Relaxed structures: P213 CoSi(100) on Pm-3n W(100)

5 cells of CoSi(100) on 4 of W(100), with [012] along [010]; the film is strained by +3.0% and +3.0% in the plane and −1.7% along its normal. The learned potential PET-MAD placed the film on the substrate, for up to three pairs of terminations. DFT then relaxed up to 6 Å on each side of the interface, with the rest of the substrate held and the rest of the film rigid, and the same atoms of each slab alone.

The interface (60 Co, 60 Si and 80 W atoms), relaxed in r2SCAN+rVV10:
200
Lattice="10.0741 0 0 0 10.0741 0 0 0 38.4" pbc="T T F"
W 5.032 2.516 6.993
W 10.069 2.516 6.993
W 5.032 7.553 6.993
W 10.069 7.553 6.993
W 0.002 0 7.956
W 5.039 0 7.956
W 0.002 5.037 7.956
W 5.039 5.037 7.956
W 2.521 1.248 8.196
W 7.558 1.248 8.196
W 2.522 3.786 8.197
W 7.559 3.786 8.197
W 2.521 6.285 8.196
W 7.558 6.285 8.196
W 2.522 8.823 8.197
W 7.559 8.823 8.197
W 0 2.517 9.372
W 5.037 2.517 9.372
W 0 7.554 9.372
W 5.037 7.554 9.372
W 1.252 0 10.622
W 6.289 0 10.622
W 2.519 2.519 10.643
W 7.556 2.519 10.643
W 1.252 5.037 10.622
W 3.79 5.035 10.622
W 6.289 5.037 10.622
W 8.827 5.035 10.622
W 2.519 7.556 10.643
W 7.556 7.556 10.643
W 3.79 10.072 10.622
W 8.827 10.072 10.622
W 0.001 2.517 11.908
W 5.038 2.517 11.908
W 0.001 7.554 11.908
W 5.038 7.554 11.908
W 0 0 13.148
W 5.037 0 13.148
W 2.519 1.259 13.148
W 7.556 1.259 13.148
W 2.519 3.778 13.148
W 7.556 3.778 13.148
W 0 5.037 13.148
W 5.037 5.037 13.148
W 2.519 6.296 13.148
W 7.556 6.296 13.148
W 2.519 8.815 13.148
W 7.556 8.815 13.148
W 0 2.519 14.435
W 5.03 2.526 14.422
W 0.003 7.554 14.521
W 5.039 7.558 14.514
W 2.51 2.517 15.582
W 7.547 2.525 15.57
W 6.296 5.074 15.632
W 8.828 5.064 15.644
W 6.285 10.053 15.636
W 1.26 5.055 15.664
W 3.784 5.061 15.653
W 2.524 7.548 15.707
W 7.575 7.56 15.702
W 1.252 10.04 15.669
W 3.785 10.048 15.657
W 8.819 10.048 15.656
W 5.009 2.527 16.934
W 10.067 2.465 16.986
W 0.029 7.553 17.206
W 5.071 7.594 17.189
W 2.484 1.286 17.919
W 7.48 1.268 17.902
W 7.573 3.809 17.923
W 2.532 3.784 18.007
W 5.158 4.989 18.14
W 2.5 8.796 18.11
W 7.62 8.883 18.093
W 0.059 4.835 18.171
W 2.532 6.292 18.199
W 7.662 6.353 18.212
W 4.949 0.07 18.252
W 10.022 0.212 18.344
Si 5.739 2.744 19.456
Co 6.139 8.19 19.933
Si 0.4 8.477 19.904
Co 8.343 2.214 19.986
Co 0.105 6.283 20.015
Si 4.396 6.72 19.955
Co 2.196 0.18 20.078
Co 4.052 4.262 20.126
Si 6.483 0.515 20.171
Si 2.361 2.573 20.179
Si 8.399 4.609 20.152
Si 2.057 5.202 20.66
Si 8.148 7.257 20.69
Si 4.16 9.179 20.7
Co 8.453 9.662 20.746
Si 0.155 1.188 20.772
Co 4.369 1.531 20.84
Co 6.355 5.696 20.761
Co 2.392 7.637 20.764
Co 0.344 3.673 20.859
Si 7.829 1.44 22.122
Co 3.946 5.786 22.089
Si 5.78 7.397 22.145
Co 9.999 7.815 22.087
Co 5.979 9.739 22.137
Co 1.936 1.712 22.175
Si 3.843 3.351 22.19
Co 8.023 3.765 22.152
Si 9.828 5.448 22.163
Si 1.731 9.406 22.169
Si 6.05 4.719 22.837
Si 2.022 6.788 22.917
Si 8.076 8.821 22.915
Co 9.832 0.303 22.979
Si 4.054 0.722 22.95
Co 5.854 2.273 23.021
Si 0.009 2.788 22.952
Co 1.82 4.327 22.989
Co 7.825 6.345 22.963
Co 3.799 8.332 22.989
Co 2.227 0.123 24.244
Co 8.275 2.154 24.244
Co 4.263 4.177 24.243
Co 0.213 6.201 24.236
Co 6.269 8.185 24.23
Si 6.441 0.484 24.29
Si 2.41 2.516 24.298
Si 8.441 4.539 24.29
Si 4.426 6.526 24.276
Si 0.381 8.558 24.283
Si 0.129 1.123 25.086
Co 4.382 1.591 25.135
Si 6.174 3.138 25.086
Co 0.352 3.606 25.135
Si 2.144 5.153 25.086
Co 6.396 5.621 25.135
Si 8.188 7.168 25.086
Co 2.367 7.636 25.135
Si 4.159 9.182 25.086
Co 8.411 9.65 25.135
Si 7.817 1.378 26.427
Co 1.934 1.724 26.372
Si 3.788 3.393 26.427
Co 7.978 3.738 26.372
Si 9.832 5.407 26.427
Co 3.949 5.753 26.372
Si 5.803 7.422 26.427
Co 9.993 7.768 26.372
Si 1.773 9.437 26.427
Co 5.963 9.783 26.372
Si 4.05 0.738 27.225
Si 0.02 2.753 27.225
Si 6.064 4.767 27.225
Si 2.035 6.782 27.225
Si 8.079 8.797 27.225
Co 9.87 0.281 27.271
Co 5.84 2.295 27.271
Co 1.811 4.31 27.271
Co 7.855 6.325 27.271
Co 3.826 8.34 27.271
Co 2.244 0.131 28.496
Co 8.288 2.146 28.496
Co 4.259 4.161 28.496
Co 0.229 6.175 28.496
Co 6.273 8.19 28.496
Si 6.445 0.495 28.576
Si 2.416 2.51 28.576
Si 8.46 4.525 28.576
Si 4.431 6.539 28.576
Si 0.401 8.554 28.576
Si 0.137 1.122 29.363
Co 4.368 1.564 29.361
Si 6.181 3.137 29.363
Co 0.338 3.579 29.361
Si 2.152 5.152 29.363
Co 6.382 5.594 29.361
Si 8.196 7.167 29.363
Co 2.353 7.609 29.361
Si 4.167 9.181 29.363
Co 8.397 9.624 29.361
Co 1.986 1.71 30.628
Co 8.03 3.725 30.628
Co 4.001 5.74 30.628
Co 10.045 7.755 30.628
Co 6.016 9.77 30.628
Si 7.814 1.367 30.848
Si 3.785 3.381 30.848
Si 9.829 5.396 30.848
Si 5.799 7.411 30.848
Si 1.77 9.426 30.848
Co 9.806 0.312 31.388
Co 5.776 2.327 31.388
Co 1.747 4.341 31.388
Co 7.791 6.356 31.388
Co 3.762 8.371 31.388
Si 4.036 0.637 31.452
Si 0.006 2.651 31.452
Si 6.051 4.666 31.452
Si 2.021 6.681 31.452
Si 8.066 8.696 31.452

The strained slab of P213 CoSi(100) alone (60 Co and 60 Si atoms), relaxed in r2SCAN+rVV10:
120
Lattice="10.0741 0 0 0 10.0741 0 0 0 25.6" pbc="T T F"
Si 6.518 0.598 7.124
Si 2.488 2.612 7.124
Si 8.533 4.627 7.124
Si 4.503 6.642 7.124
Si 0.473 8.657 7.124
Co 2.192 0.207 7.165
Co 8.236 2.222 7.165
Co 4.207 4.236 7.165
Co 0.177 6.251 7.165
Co 6.221 8.266 7.165
Si 0.137 1.158 7.698
Si 6.182 3.172 7.698
Si 2.152 5.187 7.698
Si 8.197 7.202 7.698
Si 4.167 9.217 7.698
Co 4.428 1.577 7.896
Co 0.399 3.592 7.896
Co 6.443 5.607 7.896
Co 2.414 7.622 7.896
Co 8.458 9.636 7.896
Si 7.819 1.391 9.198
Co 1.951 1.772 9.175
Si 3.789 3.406 9.198
Co 7.996 3.787 9.175
Si 9.833 5.421 9.198
Co 3.966 5.802 9.175
Si 5.804 7.436 9.198
Co 10.011 7.816 9.175
Si 1.774 9.451 9.198
Co 5.981 9.831 9.175
Co 9.863 0.298 10.026
Si 4.039 0.746 9.973
Co 5.834 2.313 10.026
Si 0.009 2.76 9.972
Co 1.804 4.328 10.026
Si 6.054 4.775 9.972
Co 7.849 6.343 10.026
Si 2.024 6.79 9.972
Co 3.819 8.358 10.026
Si 8.069 8.805 9.972
Co 2.23 0.147 11.288
Si 6.436 0.505 11.337
Co 8.275 2.162 11.288
Si 2.406 2.52 11.337
Co 4.245 4.177 11.288
Si 8.451 4.535 11.337
Co 0.215 6.192 11.288
Si 4.421 6.549 11.337
Co 6.26 8.207 11.288
Si 0.392 8.564 11.337
Si 0.13 1.129 12.132
Si 6.174 3.144 12.132
Si 2.145 5.159 12.132
Si 8.189 7.174 12.132
Si 4.16 9.188 12.132
Co 4.382 1.597 12.181
Co 0.353 3.612 12.181
Co 6.397 5.627 12.181
Co 2.367 7.642 12.181
Co 8.412 9.657 12.181
Co 1.934 1.73 13.418
Co 7.979 3.744 13.418
Co 3.949 5.759 13.418
Co 9.994 7.774 13.418
Co 5.964 9.789 13.418
Si 7.818 1.384 13.473
Si 3.788 3.399 13.473
Si 9.833 5.413 13.473
Si 5.803 7.428 13.473
Si 1.774 9.443 13.473
Co 9.871 0.287 14.316
Si 4.05 0.744 14.27
Co 5.841 2.301 14.316
Si 0.021 2.759 14.27
Co 1.812 4.316 14.316
Si 6.065 4.773 14.27
Co 7.856 6.331 14.316
Si 2.035 6.788 14.27
Co 3.826 8.346 14.316
Si 8.08 8.803 14.27
Co 2.244 0.137 15.541
Co 8.289 2.152 15.541
Co 4.259 4.167 15.541
Co 0.23 6.181 15.541
Co 6.274 8.196 15.541
Si 6.446 0.501 15.621
Si 2.416 2.516 15.621
Si 8.461 4.531 15.621
Si 4.431 6.545 15.621
Si 0.402 8.56 15.621
Si 0.138 1.128 16.408
Co 4.368 1.57 16.406
Si 6.182 3.143 16.408
Co 0.339 3.585 16.406
Si 2.153 5.158 16.408
Co 6.383 5.6 16.406
Si 8.197 7.173 16.408
Co 2.353 7.615 16.406
Si 4.167 9.188 16.408
Co 8.398 9.63 16.406
Co 1.987 1.716 17.674
Co 8.031 3.731 17.674
Co 4.001 5.746 17.674
Co 10.046 7.761 17.674
Co 6.016 9.776 17.674
Si 7.815 1.373 17.894
Si 3.785 3.388 17.894
Si 9.83 5.402 17.894
Si 5.8 7.417 17.894
Si 1.77 9.432 17.894
Co 9.807 0.318 18.434
Co 5.777 2.333 18.434
Co 1.747 4.348 18.434
Co 7.792 6.362 18.434
Co 3.762 8.377 18.434
Si 4.037 0.643 18.498
Si 0.007 2.658 18.498
Si 6.051 4.672 18.498
Si 2.022 6.687 18.498
Si 8.066 8.702 18.498

The interface (60 Co, 60 Si and 80 W atoms), relaxed in r2SCAN+rVV10:
200
Lattice="10.0741 0 0 0 10.0741 0 0 0 38.4" pbc="T T F"
W 2.52 2.518 7.256
W 7.557 2.518 7.256
W 2.52 7.555 7.256
W 7.557 7.555 7.256
W 3.787 0.003 7.377
W 8.824 0.003 7.377
W 1.271 5.031 7.38
W 3.787 5.04 7.377
W 6.308 5.031 7.38
W 8.824 5.04 7.377
W 1.271 10.068 7.38
W 6.308 10.068 7.38
W 0 2.517 8.24
W 5.037 2.517 8.24
W 0 7.554 8.24
W 5.037 7.554 8.24
W 0.002 0 9.714
W 5.039 0 9.714
W 2.518 1.267 9.708
W 7.555 1.267 9.708
W 2.521 3.767 9.707
W 7.558 3.767 9.707
W 0.002 5.037 9.714
W 5.039 5.037 9.714
W 2.518 6.304 9.708
W 7.555 6.304 9.708
W 2.521 8.803 9.707
W 7.558 8.803 9.707
W 0.001 2.519 10.881
W 5.038 2.519 10.881
W 0.001 7.555 10.881
W 5.038 7.555 10.881
W 1.259 0 12.184
W 3.778 0 12.184
W 6.296 0 12.184
W 8.815 0 12.184
W 2.519 2.519 12.184
W 7.556 2.519 12.184
W 1.259 5.037 12.184
W 3.778 5.037 12.184
W 6.296 5.037 12.184
W 8.815 5.037 12.184
W 2.519 7.556 12.184
W 7.556 7.556 12.184
W 0.005 2.506 13.413
W 5.042 2.519 13.445
W 5.042 7.571 13.388
W 10.063 7.551 13.395
W 5.052 0.025 14.726
W 2.525 1.252 14.742
W 2.542 3.755 14.746
W 7.566 3.768 14.709
W 0 5.009 14.66
W 5.039 5.057 14.686
W 2.515 6.286 14.678
W 7.545 6.306 14.716
W 2.51 8.805 14.657
W 10.054 10.057 14.711
W 7.558 1.262 14.754
W 7.546 8.817 14.772
W 0.035 2.457 15.943
W 10.035 7.503 15.882
W 5.032 7.624 15.866
W 5.034 2.565 15.987
W 3.73 0.022 17.14
W 1.307 4.907 17.104
W 8.862 4.978 17.136
W 6.356 5.178 17.12
W 3.817 5.129 17.202
W 2.439 7.536 17.167
W 1.2 9.989 17.152
W 7.598 2.521 17.278
W 7.536 7.561 17.33
W 8.789 9.983 17.331
W 6.253 0.082 17.453
W 2.61 2.445 17.468
W 4.692 7.724 18.315
W 0.087 2.263 18.437
W 0.172 7.323 18.353
W 5.234 3.216 18.482
Si 0.302 4.559 19.374
Co 4.162 1.379 19.546
Co 2.267 5.895 19.536
Si 2.54 9.781 19.475
Co 8.145 3.674 19.639
Co 0.165 9.797 19.631
Si 6.809 1.679 19.671
Si 4.721 5.652 19.687
Si 8.493 8.018 19.782
Co 6.338 7.679 19.898
Si 3.047 3.624 20.119
Si 5.189 9.624 20.387
Co 1.754 1.767 20.463
Si 7.25 5.637 20.479
Si 9.188 1.553 20.588
Si 1.277 7.713 20.567
Co 3.75 7.798 20.622
Co 7.647 9.896 20.625
Co 5.735 3.865 20.699
Co 9.667 6.044 20.715
Co 9.904 3.48 21.677
Co 3.764 5.348 21.734
Si 3.481 1.179 21.794
Co 5.793 1.378 21.761
Si 1.462 5.252 21.783
Co 1.812 9.51 21.779
Si 7.539 3.245 21.87
Si 5.473 7.227 21.945
Co 7.845 7.472 21.928
Si 9.521 9.293 21.862
Si 0.842 1.51 22.591
Co 8.403 1.256 22.729
Co 2.359 3.273 22.658
Si 4.79 3.484 22.679
Si 8.858 5.534 22.721
Co 0.375 7.348 22.745
Si 2.817 7.533 22.68
Co 4.374 9.31 22.729
Si 6.812 9.541 22.686
Co 6.39 5.298 22.763
Co 4.226 1.671 23.939
Co 2.219 5.697 23.932
Si 6.582 1.864 23.993
Co 8.287 3.691 23.957
Si 0.562 3.871 23.97
Si 4.556 5.863 24.003
Co 6.242 7.722 23.991
Si 8.631 7.923 24.039
Co 0.221 9.78 23.95
Si 2.566 9.927 23.997
Si 9.247 1.598 24.812
Si 3.202 3.613 24.812
Si 7.232 5.628 24.812
Si 1.188 7.643 24.812
Si 5.217 9.658 24.812
Co 1.656 1.821 24.861
Co 5.685 3.836 24.861
Co 9.715 5.851 24.861
Co 3.671 7.865 24.861
Co 7.7 9.88 24.861
Co 5.818 1.388 26.098
Co 9.847 3.403 26.098
Co 3.803 5.418 26.098
Co 7.832 7.432 26.098
Co 1.788 9.447 26.098
Si 3.457 1.227 26.153
Si 7.487 3.242 26.153
Si 1.442 5.257 26.153
Si 5.472 7.272 26.153
Si 9.501 9.287 26.153
Co 8.404 1.265 26.996
Si 0.802 1.489 26.95
Co 2.36 3.28 26.996
Si 4.832 3.504 26.95
Co 6.389 5.295 26.996
Si 8.861 5.519 26.95
Co 0.345 7.309 26.996
Si 2.817 7.534 26.95
Co 4.375 9.324 26.996
Si 6.847 9.548 26.95
Co 4.225 1.698 28.222
Co 8.255 3.713 28.222
Co 2.21 5.728 28.222
Co 6.24 7.742 28.222
Co 0.195 9.757 28.222
Si 6.604 1.87 28.301
Si 0.559 3.885 28.301
Si 4.589 5.9 28.301
Si 8.619 7.914 28.301
Si 2.574 9.929 28.301
Si 9.246 1.606 29.089
Co 1.629 1.807 29.087
Si 3.201 3.621 29.089
Co 5.658 3.822 29.087
Si 7.231 5.636 29.089
Co 9.688 5.837 29.087
Si 1.187 7.651 29.089
Co 3.644 7.851 29.087
Si 5.216 9.665 29.089
Co 7.673 9.866 29.087
Co 5.804 1.44 30.354
Co 9.834 3.455 30.354
Co 3.79 5.47 30.354
Co 7.819 7.485 30.354
Co 1.775 9.499 30.354
Si 3.446 1.224 30.574
Si 7.476 3.239 30.574
Si 1.431 5.254 30.574
Si 5.461 7.268 30.574
Si 9.49 9.283 30.574
Co 8.435 1.201 31.114
Co 2.391 3.216 31.114
Co 6.421 5.231 31.114
Co 0.376 7.245 31.114
Co 4.406 9.26 31.114
Si 0.701 1.475 31.178
Si 4.731 3.49 31.178
Si 8.76 5.505 31.178
Si 2.716 7.52 31.178
Si 6.746 9.535 31.178
